Relaxed structures: P63/mmc NiSb(10-11) on P4/mmm Ba2Nb5O9(001)

3 cells of NiSb(10-11) on 4 of Ba2Nb5O9(001), with [01-1-1] along [100]; the film is strained by +0.4% and −3.8% in the plane and +1.7% along its normal. The learned potential PET-MAD placed the film on the substrate, for up to three pairs of terminations. DFT then relaxed up to 6 Å on each side of the interface, with the rest of the substrate held and the rest of the film rigid, and the same atoms of each slab alone.

The interface (8 Ba, 20 Nb, 30 Ni, 36 O and 30 Sb atoms), relaxed in r2SCAN+rVV10:
124
Lattice="8.3361 0 0 0 8.3361 0 0 0 38.4" pbc="T T F"
O 2.078 2.077 6.669
O 6.246 2.077 6.669
O 2.078 6.245 6.669
O 6.246 6.245 6.669
Ba 0.007 4.166 6.801
Ba 4.175 4.166 6.801
Ba 0.007 8.334 6.801
Ba 4.175 8.334 6.801
Nb 2.084 2.082 8.647
O 4.167 2.082 8.63
Nb 6.252 2.082 8.647
O 8.335 2.082 8.63
O 2.086 4.165 8.63
O 6.254 4.165 8.63
Nb 2.084 6.25 8.647
O 4.167 6.25 8.63
Nb 6.252 6.25 8.647
O 8.335 6.25 8.63
O 2.086 8.332 8.63
O 6.254 8.332 8.63
O 2.082 2.081 10.621
O 6.25 2.081 10.621
O 2.082 6.249 10.621
O 6.25 6.249 10.621
Ba 0.001 -0.001 10.77
Ba 4.169 -0.001 10.77
Ba 0.001 4.167 10.77
Ba 4.169 4.167 10.77
O 6.254 0 12.644
O 0.003 2.079 12.637
O 2.083 4.164 12.635
O 6.254 4.166 12.634
O 4.165 6.25 12.631
O 4.169 2.078 12.672
O 0.001 6.25 12.674
O 2.083 8.333 12.675
Nb 2.089 2.078 12.78
Nb 6.252 2.086 12.781
Nb 6.256 6.247 12.778
Nb 2.078 6.251 12.78
O 0.006 4.164 14.743
O 4.168 4.165 14.738
Nb 0.025 2.082 14.769
Nb 4.165 2.084 14.81
Nb 2.085 4.16 14.767
Nb 6.257 4.168 14.783
Nb 0.003 6.245 14.82
Nb 4.146 6.249 14.756
O 0.003 8.33 14.765
Nb 2.086 8.332 14.812
O 4.168 8.335 14.759
Nb 6.256 8.335 14.777
Nb 6.313 2.047 16.846
O 0.01 2.087 16.83
O 6.252 4.15 16.793
O 2.105 4.181 16.827
O 4.177 6.236 16.812
O 6.243 8.313 16.821
O 2.078 0.013 16.863
Nb 2.054 2.138 16.931
O 4.166 2.114 16.875
O 0.01 6.186 16.892
Nb 2.118 6.217 16.882
Nb 6.199 6.266 16.872
Ni 4.601 2.654 18.703
Ni 7.74 5.538 18.718
Ni 2.017 8.264 18.751
Sb 6.398 1.117 19.732
Sb 0.856 3.841 19.782
Sb 3.569 6.6 19.788
Ni 6.106 6.876 20.017
Sb 5.913 4.34 20.084
Ni 0.579 1.364 20.161
Ni 3.359 4.114 20.212
Sb 3.072 1.584 20.295
Sb 0.321 7.204 20.27
Ni 4.697 0.021 21.414
Ni 7.434 2.804 21.471
Ni 1.869 5.566 21.511
Sb 0.66 1.246 22.721
Sb 3.447 4.008 22.734
Sb 6.227 6.791 22.664
Ni 5.969 4.265 22.814
Ni 3.215 1.452 22.898
Ni 0.439 7.046 22.889
Sb 5.759 1.707 23.094
Sb 0.181 4.485 23.103
Sb 2.998 7.259 23.091
Ni 7.322 0.135 24.333
Ni 1.764 2.913 24.333
Ni 4.543 5.692 24.333
Sb 3.341 1.337 25.533
Sb 6.12 4.115 25.533
Sb 0.562 6.894 25.533
Ni 5.876 1.58 25.768
Ni 0.319 4.358 25.768
Ni 3.098 7.137 25.768
Sb 0.075 1.823 26.002
Sb 2.854 4.602 26.002
Sb 5.633 7.38 26.002
Ni 1.661 0.239 27.182
Ni 4.44 3.018 27.182
Ni 7.219 5.797 27.182
Sb 6.01 1.446 28.427
Sb 0.453 4.225 28.427
Sb 3.232 7.004 28.427
Ni 0.227 1.675 28.628
Ni 3.005 4.454 28.628
Ni 5.784 7.232 28.628
Sb 2.753 1.927 28.819
Sb 5.532 4.706 28.819
Sb 8.31 7.485 28.819
Ni 4.345 0.332 30.052
Ni 7.124 3.111 30.052
Ni 1.567 5.89 30.052
Sb 0.367 1.534 31.299
Ni 2.842 1.836 31.285
Sb 3.145 4.312 31.299
Ni 5.62 4.615 31.285
Sb 5.924 7.091 31.299
Ni 0.063 7.393 31.285
Sb 5.368 2.088 31.766
Sb 8.147 4.867 31.766
Sb 2.59 7.646 31.766

The strained slab of P63/mmc NiSb(10-11) alone (30 Ni and 30 Sb atoms), relaxed in r2SCAN+rVV10:
60
Lattice="8.3361 0 0 0 8.3361 0 0 0 25.92" pbc="T T F"
Ni 4.842 2.652 6.521
Ni 7.62 5.431 6.521
Ni 2.063 8.209 6.521
Sb 6.456 1.039 7.315
Sb 0.898 3.817 7.315
Sb 3.677 6.596 7.315
Ni 0.59 1.347 7.831
Sb 3.115 1.6 7.844
Ni 3.369 4.125 7.831
Sb 5.893 4.38 7.844
Ni 6.147 6.904 7.831
Sb 0.336 7.158 7.844
Ni 4.688 0.029 9.098
Ni 7.467 2.807 9.098
Ni 1.91 5.586 9.098
Sb 0.699 1.24 10.346
Sb 3.478 4.019 10.346
Sb 6.256 6.798 10.346
Ni 3.248 1.47 10.507
Ni 6.026 4.249 10.507
Ni 0.469 7.028 10.507
Sb 5.798 1.698 10.706
Sb 0.241 4.477 10.706
Sb 3.019 7.256 10.706
Ni 7.364 0.134 11.954
Ni 1.807 2.912 11.954
Ni 4.585 5.691 11.954
Sb 3.383 1.336 13.155
Sb 6.162 4.114 13.155
Sb 0.604 6.893 13.155
Ni 5.918 1.579 13.389
Ni 0.361 4.358 13.389
Ni 3.14 7.136 13.389
Sb 0.117 1.822 13.623
Sb 2.896 4.601 13.623
Sb 5.675 7.379 13.623
Ni 1.703 0.238 14.803
Ni 4.482 3.017 14.803
Ni 7.261 5.796 14.803
Sb 6.053 1.445 16.048
Sb 0.495 4.224 16.048
Sb 3.274 7.003 16.048
Ni 0.269 1.674 16.249
Ni 3.047 4.453 16.249
Ni 5.826 7.231 16.249
Sb 2.795 1.926 16.44
Sb 5.574 4.705 16.44
Sb 0.016 7.484 16.44
Ni 4.387 0.331 17.673
Ni 7.166 3.11 17.673
Ni 1.609 5.889 17.673
Sb 0.409 1.533 18.92
Ni 2.884 1.835 18.906
Sb 3.188 4.311 18.92
Ni 5.662 4.614 18.906
Sb 5.966 7.09 18.92
Ni 0.105 7.392 18.906
Sb 5.41 2.088 19.387
Sb 8.189 4.866 19.387
Sb 2.632 7.645 19.387

The interface (8 Ba, 20 Nb, 30 Ni, 36 O and 30 Sb atoms), relaxed in r2SCAN+rVV10:
124
Lattice="8.3361 0 0 0 8.3361 0 0 0 38.4" pbc="T T F"
O 2.082 0.001 6.534
O 6.25 0.001 6.534
O 0.001 2.089 6.536
O 4.169 2.089 6.536
O 2.082 4.17 6.534
O 6.25 4.17 6.534
O 0.001 6.257 6.536
O 4.169 6.257 6.536
Nb 2.091 2.091 6.651
Nb 6.259 2.091 6.651
Nb 2.091 6.259 6.651
Nb 6.259 6.259 6.651
Nb 0.001 2.083 8.59
Nb 4.169 2.083 8.59
Nb 2.087 4.161 8.591
Nb 6.255 4.161 8.591
Nb 0.001 6.251 8.59
Nb 4.169 6.251 8.59
Nb 2.087 8.329 8.591
Nb 6.255 8.329 8.591
O 0.002 4.167 8.697
O 4.17 4.167 8.697
O 0.002 8.335 8.697
O 4.17 8.335 8.697
Nb 2.086 2.085 10.649
Nb 6.254 2.085 10.649
Nb 2.086 6.253 10.649
Nb 6.254 6.253 10.649
O 2.084 0 10.761
O 6.252 0 10.761
O 0 2.084 10.761
O 4.168 2.084 10.761
O 2.084 4.168 10.761
O 6.252 4.168 10.761
O 0 6.252 10.761
O 4.168 6.252 10.761
Ba 0.002 0.003 12.719
Ba 4.172 0.003 12.733
O 6.272 2.072 12.734
Ba 0.001 4.167 12.732
Ba 4.171 4.168 12.713
O 2.062 6.281 12.735
O 2.088 2.079 12.773
O 6.262 6.254 12.772
O 0.024 2.091 14.747
O 4.177 2.075 14.709
O 2.085 4.177 14.684
O 6.267 4.167 14.71
O 4.166 6.257 14.686
O 6.249 8.321 14.743
O 2.089 0.021 14.775
Nb 2.095 2.091 14.777
Nb 6.26 2.08 14.772
Nb 6.25 6.248 14.774
Nb 2.086 6.255 14.765
O 8.322 6.252 14.771
O 6.269 2.079 16.629
Ba 4.207 4.145 16.614
O 2.123 6.219 16.626
Ba 8.296 0.032 16.699
O 2.156 2.221 16.731
O 6.133 6.202 16.73
Ba 0.072 4.185 16.801
Ba 4.141 8.277 16.809
Ni 2.567 2.675 18.675
Ni 5.706 5.825 18.674
Ni 0.031 0.063 19.344
Sb 1.651 6.765 19.847
Sb 4.284 1.349 19.965
Sb 7.063 4.136 19.971
Sb 3.86 4.545 20.086
Ni 6.806 1.609 20.326
Ni 1.315 4.354 20.267
Ni 4.064 7.098 20.267
Sb 1.009 1.928 20.44
Sb 6.496 7.4 20.417
Ni 2.581 0.271 21.603
Ni 5.343 3.073 21.611
Ni 8.146 5.836 21.607
Sb 1.366 4.287 22.848
Sb 4.131 7.052 22.845
Sb 6.912 1.505 22.866
Ni 3.886 4.531 22.934
Ni 1.128 1.733 23.043
Ni 6.684 7.292 23.035
Sb 3.667 1.981 23.244
Sb 6.435 4.751 23.244
Sb 0.898 7.52 23.229
Ni 5.236 0.404 24.474
Ni 8.014 3.182 24.474
Ni 2.457 5.961 24.474
Sb 1.255 1.605 25.674
Sb 4.033 4.384 25.674
Sb 6.812 7.163 25.674
Ni 3.79 1.849 25.909
Ni 6.569 4.627 25.909
Ni 1.011 7.406 25.909
Sb 6.325 2.092 26.143
Sb 0.768 4.87 26.143
Sb 3.547 7.649 26.143
Ni 7.911 0.508 27.323
Ni 2.354 3.287 27.323
Ni 5.133 6.066 27.323
Sb 3.924 1.715 28.568
Sb 6.703 4.494 28.568
Sb 1.145 7.273 28.568
Ni 6.476 1.944 28.769
Ni 0.919 4.723 28.769
Ni 3.698 7.501 28.769
Sb 0.667 2.196 28.96
Sb 3.446 4.975 28.96
Sb 6.224 7.754 28.96
Ni 2.259 0.601 30.193
Ni 5.038 3.38 30.193
Ni 7.817 6.159 30.193
Sb 6.617 1.802 31.44
Ni 0.756 2.105 31.426
Sb 1.059 4.581 31.44
Ni 3.534 4.884 31.426
Sb 3.838 7.36 31.44
Ni 6.313 7.662 31.426
Sb 3.282 2.357 31.907
Sb 6.061 5.136 31.907
Sb 0.503 7.915 31.907

The interface (8 Ba, 20 Nb, 30 Ni, 36 O and 30 Sb atoms), relaxed in r2SCAN+rVV10:
124
Lattice="8.3361 0 0 0 8.3361 0 0 0 40.32" pbc="T T F"
O 2.082 0.001 7.119
O 6.25 0.001 7.119
O 0.001 2.089 7.121
O 4.169 2.089 7.121
O 2.082 4.17 7.119
O 6.25 4.17 7.119
O 0.001 6.257 7.121
O 4.169 6.257 7.121
Nb 2.091 2.091 7.236
Nb 6.259 2.091 7.236
Nb 2.091 6.259 7.236
Nb 6.259 6.259 7.236
Nb 0.001 2.083 9.175
Nb 4.169 2.083 9.175
Nb 2.087 4.161 9.176
Nb 6.255 4.161 9.176
Nb 0.001 6.251 9.175
Nb 4.169 6.251 9.175
Nb 2.087 8.329 9.176
Nb 6.255 8.329 9.176
O 0.002 4.167 9.282
O 4.17 4.167 9.282
O 0.002 8.335 9.282
O 4.17 8.335 9.282
Nb 2.086 2.085 11.235
Nb 6.254 2.085 11.235
Nb 2.086 6.253 11.235
Nb 6.254 6.253 11.235
O 2.084 0 11.346
O 6.252 0 11.346
O 0 2.084 11.346
O 4.168 2.084 11.346
O 2.084 4.168 11.346
O 6.252 4.168 11.346
O 0 6.252 11.346
O 4.168 6.252 11.346
O 2.074 2.091 13.327
O 6.257 2.066 13.327
Ba 0.003 4.167 13.327
Ba 4.176 4.165 13.325
O 2.106 6.245 13.327
O 6.256 6.258 13.328
Ba 0.006 8.331 13.323
Ba 4.175 8.331 13.324
O 0 2.078 15.339
O 4.166 2.08 15.296
O 2.094 4.164 15.339
O 6.261 4.157 15.283
O 0.019 6.242 15.294
O 4.186 6.242 15.343
O 2.093 8.333 15.298
Nb 2.095 2.082 15.361
Nb 6.263 2.081 15.367
Nb 2.095 6.24 15.367
Nb 6.263 6.24 15.371
O 6.262 8.325 15.354
O 2.103 2.046 17.236
O 6.191 2.129 17.235
O 6.333 6.167 17.238
O 2.075 6.296 17.237
Ba 4.105 0.077 17.41
Ba 4.253 4.187 17.446
Ba 0.014 8.247 17.401
Ba 0.057 4.097 17.457
Sb 7.869 1.56 20.47
Sb 2.305 4.311 20.466
Sb 5.124 7.041 20.462
Sb 4.568 2.055 20.728
Sb 1.792 7.615 20.744
Sb 7.322 4.857 20.786
Ni 2.079 1.766 20.879
Ni 4.84 4.533 20.905
Ni 7.645 7.347 20.892
Ni 6.099 0.532 22.089
Ni 0.546 3.305 22.11
Ni 3.31 6.083 22.095
Sb 2.109 1.735 23.34
Sb 4.872 4.528 23.374
Sb 7.657 7.307 23.363
Ni 4.628 2 23.453
Ni 7.4 4.78 23.467
Ni 1.847 7.554 23.465
Sb 7.184 2.22 23.716
Sb 1.625 4.997 23.718
Sb 4.41 7.773 23.701
Ni 0.42 0.653 24.975
Ni 3.193 3.422 24.975
Ni 5.974 6.21 24.979
Sb 4.768 1.857 26.149
Sb 7.546 4.636 26.149
Sb 1.989 7.414 26.149
Ni 7.303 2.1 26.383
Ni 1.746 4.879 26.383
Ni 4.524 7.657 26.383
Sb 1.502 2.343 26.617
Sb 4.281 5.122 26.617
Sb 7.059 7.9 26.617
Ni 3.079 0.767 27.819
Ni 5.857 3.546 27.819
Ni 0.3 6.325 27.819
Sb 7.435 1.968 29.027
Sb 1.878 4.746 29.027
Sb 4.656 7.525 29.027
Ni 1.638 2.209 29.247
Ni 4.417 4.988 29.247
Ni 7.195 7.766 29.247
Sb 4.181 2.444 29.432
Sb 6.96 5.223 29.432
Sb 1.403 8.001 29.432
Ni 5.757 0.865 30.659
Ni 0.199 3.644 30.659
Ni 2.978 6.423 30.659
Sb 1.78 2.067 31.891
Sb 4.559 4.846 31.891
Sb 7.337 7.625 31.891
Ni 4.307 2.319 31.964
Ni 7.086 5.098 31.964
Ni 1.529 7.876 31.964
Sb 6.775 2.631 32.434
Sb 1.217 5.41 32.434
Sb 3.996 8.189 32.434
Ni 0.04 1.026 33.242
Ni 2.818 3.805 33.242
Ni 5.597 6.584 33.242

The strained slab of P63/mmc NiSb(10-11) alone (30 Ni and 30 Sb atoms), relaxed in r2SCAN+rVV10:
60
Lattice="8.3361 0 0 0 8.3361 0 0 0 25.92" pbc="T T F"
Sb 7.887 1.509 6.544
Sb 2.33 4.287 6.544
Sb 5.108 7.066 6.544
Ni 2.079 1.757 7.026
Sb 4.558 2.057 6.958
Ni 4.857 4.536 7.026
Sb 7.337 4.835 6.958
Ni 7.636 7.314 7.026
Sb 1.78 7.614 6.957
Ni 6.12 0.5 8.219
Ni 0.563 3.279 8.219
Ni 3.341 6.057 8.219
Sb 2.139 1.703 9.489
Sb 4.918 4.481 9.489
Sb 7.697 7.26 9.489
Ni 4.676 1.945 9.647
Ni 7.454 4.724 9.647
Ni 1.897 7.503 9.647
Sb 7.238 2.161 9.831
Sb 1.68 4.94 9.831
Sb 4.459 7.719 9.831
Ni 0.46 0.604 11.121
Ni 3.239 3.382 11.121
Ni 6.018 6.161 11.121
Sb 4.823 1.8 12.295
Sb 7.601 4.579 12.295
Sb 2.044 7.358 12.295
Ni 7.358 2.044 12.529
Ni 1.801 4.822 12.529
Ni 4.579 7.601 12.529
Sb 1.557 2.287 12.764
Sb 4.336 5.065 12.764
Sb 7.115 7.844 12.764
Ni 3.134 0.711 13.965
Ni 5.912 3.49 13.965
Ni 0.355 6.268 13.965
Sb 7.49 1.911 15.173
Sb 1.933 4.69 15.173
Sb 4.712 7.468 15.173
Ni 1.693 2.152 15.393
Ni 4.472 4.931 15.393
Ni 7.25 7.71 15.393
Sb 4.236 2.388 15.578
Sb 7.015 5.166 15.578
Sb 1.458 7.945 15.578
Ni 5.812 0.809 16.805
Ni 0.255 3.587 16.805
Ni 3.033 6.366 16.805
Sb 1.835 2.011 18.037
Sb 4.614 4.79 18.037
Sb 7.393 7.568 18.037
Ni 4.362 2.262 18.11
Ni 7.141 5.041 18.11
Ni 1.584 7.82 18.11
Sb 6.83 2.575 18.58
Sb 1.272 5.354 18.58
Sb 4.051 8.132 18.58
Ni 0.095 0.97 19.388
Ni 2.874 3.748 19.388
Ni 5.652 6.527 19.388
